Relaxed surfaces of VRb3Se4 (I-43m)

Miller indices refer to the conventional cell with roughly a = 8.2 Å. A slab's termination, or an adsorbate's site, needn't be the most stable one. Unless it was free, the lattice is the bulk crystal's, which may come from another functional.

A (110) slab with H added as an adsorbate (HRb6Se8V2, net moment 1 μB), relaxed in r2SCAN with the first 10 atoms held:
17
Lattice="7.1433 0 0 -2.3811 6.7347 0 0 0 27.5649" pbc="T T F"
Rb 4.448 1.042 7.129
Se 1.426 2.369 7.734
Se 4.594 3.242 9.529
V 2.315 3.367 9.584
Se 1.699 5.581 9.665
Rb -2.047 6.519 9.686
Se 1.617 2.287 11.487
Rb 4.762 1.684 12.532
Rb 0 5.051 12.532
Se 3.999 5.655 13.578
Rb 2.511 3.178 15.253
Se 6.264 2.272 15.448
V 6.736 0.017 15.641
Se -0.348 6.448 15.626
H 2.568 0.427 16.802
Se 3.433 5.685 17.46
Rb -0.779 4.18 18.097

A (110) slab with H added as an adsorbate (HRb6Se8V2, net moment 1 μB), relaxed in r2SCAN with the first 10 atoms held:
17
Lattice="7.1433 0 0 -2.3811 6.7347 0 0 0 27.5649" pbc="T T F"
Rb 4.448 1.042 7.129
Se 1.426 2.369 7.734
Se 4.594 3.242 9.529
V 2.315 3.367 9.584
Se 1.699 5.581 9.665
Rb -2.047 6.519 9.686
Se 1.617 2.287 11.487
Rb 4.762 1.684 12.532
Rb 0 5.051 12.532
Se 3.999 5.655 13.578
Rb 2.444 3.169 15.112
Se -0.062 6.66 15.537
V 4.768 6.688 15.471
Se 6.338 2.145 15.714
H 4.508 4.113 17.138
Se 3.883 5.425 17.439
Rb 0.141 4.543 17.964
